Relaxed surfaces of SrCu2Ge2 (I4/mmm)

Miller indices refer to the conventional cell with roughly a = 4.2 Å, c = 10.3 Å. A slab's termination, or an adsorbate's site, needn't be the most stable one. Unless it was free, the lattice is the bulk crystal's, which may come from another functional.

A (103) slab (12 Cu, 12 Ge and 6 Sr atoms), relaxed in r2SCAN+rVV10:
30
Lattice="4.2313 0 0 -2.1156 8.128 0 0 0 29.9379" pbc="T T F"
Cu 2.116 1.518 8.115
Sr 2.116 4.926 8.325
Ge 0 7.288 8.309
Ge 0 2.539 8.466
Cu 0 0.139 8.857
Cu 0 6.247 10.521
Ge 0 3.867 10.644
Sr 2.116 1.503 11.05
Ge 2.116 7.188 11.231
Cu 2.116 4.747 11.629
Cu 0 3.113 12.977
Ge 0 0.687 13.31
Sr 0 6.333 13.68
Ge 2.116 3.893 13.956
Cu 2.116 1.441 14.333
Cu 2.116 7.942 15.604
Ge 2.116 5.491 15.982
Sr 0 3.051 16.258
Ge 2.116 0.568 16.628
Cu 0 6.27 16.961
Cu 2.116 4.636 18.309
Ge 2.116 2.195 18.707
Sr 2.116 7.88 18.888
Ge 0 5.516 19.294
Cu 0 3.136 19.417
Cu 2.116 1.116 21.081
Ge 0 6.845 21.472
Ge 0 2.095 21.629
Sr 2.116 4.457 21.613
Cu 2.116 7.866 21.823

A (112) slab (12 Cu, 12 Ge and 6 Sr atoms), relaxed in r2SCAN+rVV10:
30
Lattice="5.8935 0 0 0 5.9839 0 0 0 29.597" pbc="T T F"
Ge 3.207 0 7.616
Sr 4.345 2.992 8.198
Cu 1.448 1.252 8.665
Cu 1.448 4.731 8.665
Ge 5.281 0 8.955
Ge 1.77 2.992 10.252
Cu 5.817 1.49 10.86
Cu 5.817 4.494 10.86
Sr 2.919 0 11.049
Ge 4.01 2.992 11.552
Ge 0.194 0 12.819
Cu 4.272 1.514 13.534
Sr 1.336 2.992 13.49
Cu 4.272 4.47 13.534
Ge 2.417 0 14.157
Ge 4.631 2.992 15.44
Sr 5.712 0 16.107
Cu 2.776 1.478 16.063
Cu 2.776 4.506 16.063
Ge 0.96 2.992 16.778
Ge 3.038 0 18.045
Sr 4.129 2.992 18.548
Cu 1.231 1.502 18.737
Cu 1.231 4.482 18.737
Ge 5.278 0 19.345
Ge 1.766 2.992 20.642
Cu 5.6 1.739 20.932
Cu 5.6 4.244 20.932
Sr 2.703 0 21.399
Ge 3.841 2.992 21.981

A (102) slab (28 Cu, 28 Ge and 14 Sr atoms), relaxed in r2SCAN+rVV10:
70
Lattice="8.4625 0 0 0 13.2189 0 0 0 26.7769" pbc="T T F"
Sr 2.109 5.5 7.869
Cu 6.347 2.024 8.12
Cu 2.114 2.073 8.122
Ge 4.257 3.149 8.324
Ge 8.434 3.147 8.328
Ge 6.345 12.932 8.747
Ge 2.117 12.984 8.766
Cu 4.24 0.817 9.048
Cu 8.454 0.815 9.055
Sr 0.002 10.584 9.3
Sr 4.23 10.584 9.303
Cu 4.258 7.163 9.719
Cu 8.44 7.157 9.736
Ge 2.116 8.203 9.91
Ge 6.35 8.27 9.963
Ge 4.252 4.833 10.18
Ge 8.442 4.825 10.2
Cu 6.347 5.953 10.821
Cu 2.115 5.902 10.933
Sr 2.117 2.578 11.01
Sr 6.345 2.579 10.982
Cu 2.114 12.337 11.131
Cu 6.35 12.342 11.116
Ge 0.003 0.224 11.603
Ge 4.228 0.212 11.594
Ge 2.115 10.028 11.762
Ge 6.347 10.053 11.807
Cu 0.014 11.13 12.483
Cu 4.218 11.122 12.51
Cu 4.241 4.506 12.606
Cu 8.455 4.486 12.631
Sr 4.234 7.8 12.609
Sr 8.461 7.811 12.624
Ge 4.234 2.179 13.388
Ge 8.458 2.158 13.399
Ge 2.113 5.459 13.389
Ge 6.351 5.481 13.378
Cu 6.354 3.153 14.146
Cu 2.105 3.133 14.171
Sr 6.349 13.047 14.153
Sr 2.113 13.058 14.168
Cu 2.129 9.736 14.267
Cu 6.333 9.728 14.294
Ge 0 10.805 14.97
Ge 4.232 10.83 15.015
Ge 2.118 7.427 15.183
Ge 6.343 7.415 15.174
Cu 4.233 8.52 15.646
Cu 8.46 8.515 15.66
Cu 4.231 1.737 15.844
Sr 0.002 5.06 15.795
Sr 4.23 5.06 15.767
Cu 0 1.686 15.956
Ge 2.095 2.806 16.597
Ge 6.367 2.813 16.577
Ge 8.459 12.587 16.814
Ge 4.231 12.654 16.866
Cu 6.37 0.481 17.041
Cu 2.089 0.476 17.058
Sr 2.117 10.274 17.474
Sr 6.345 10.273 17.477
Cu 2.107 6.822 17.729
Cu 6.356 6.823 17.721
Ge 0.002 7.926 18.03
Ge 4.229 7.874 18.011
Ge 6.375 4.492 18.449
Ge 2.089 4.489 18.453
Cu 0 5.615 18.657
Cu 4.233 5.565 18.655
Sr 4.238 2.138 18.908

A (104) slab (20 Cu, 20 Ge and 10 Sr atoms), relaxed in r2SCAN+rVV10 with the first 15 atoms held:
50
Lattice="4.2313 0 0 0 19.7379 0 0 0 26.2848" pbc="T T F"
Ge 2.116 6.376 12.037
Cu 2.116 3.919 12.054
Sr 0 8.853 12.054
Ge 2.116 11.33 12.07
Cu 2.116 13.787 12.054
Cu 0 2.104 13.142
Cu 0 11.973 13.142
Ge 0 14.431 13.126
Sr 2.116 16.908 13.142
Ge 0 19.385 13.159
Cu 2.116 0.29 14.231
Ge 2.116 2.748 14.214
Sr 0 5.225 14.231
Ge 2.116 7.702 14.247
Cu 2.116 10.159 14.231
Sr 0 16.213 7.83
Ge 2.116 18.496 7.883
Cu 2.116 1.128 8.092
Ge 0 2.111 8.605
Cu 0 19.415 8.622
Sr 2.116 4.505 8.745
Ge 0 6.841 9.004
Cu 0 9.198 9.175
Ge 2.116 10.157 9.725
Cu 2.116 7.721 9.753
Ge 2.116 14.879 9.817
Sr 0 12.503 9.857
Cu 2.116 17.267 10.04
Ge 0 3.201 10.93
Ge 0 18.092 10.861
Sr 2.116 0.785 10.992
Cu 0 15.598 10.962
Cu 0 5.594 11.096
Cu 0 8.449 15.209
Sr 2.116 13.245 15.23
Ge 0 10.842 15.365
Cu 0 18.185 15.383
Ge 0 15.72 15.485
Cu 2.116 16.644 16.19
Ge 2.116 18.951 16.392
Sr 0 1.552 16.5
Ge 2.116 3.928 16.542
Cu 2.116 6.365 16.51
Cu 0 4.875 17.11
Ge 0 7.228 17.315
Sr 2.116 9.542 17.557
Cu 0 14.326 17.599
Ge 0 11.932 17.714
Ge 2.116 15.313 18.118
Cu 2.116 12.921 18.179
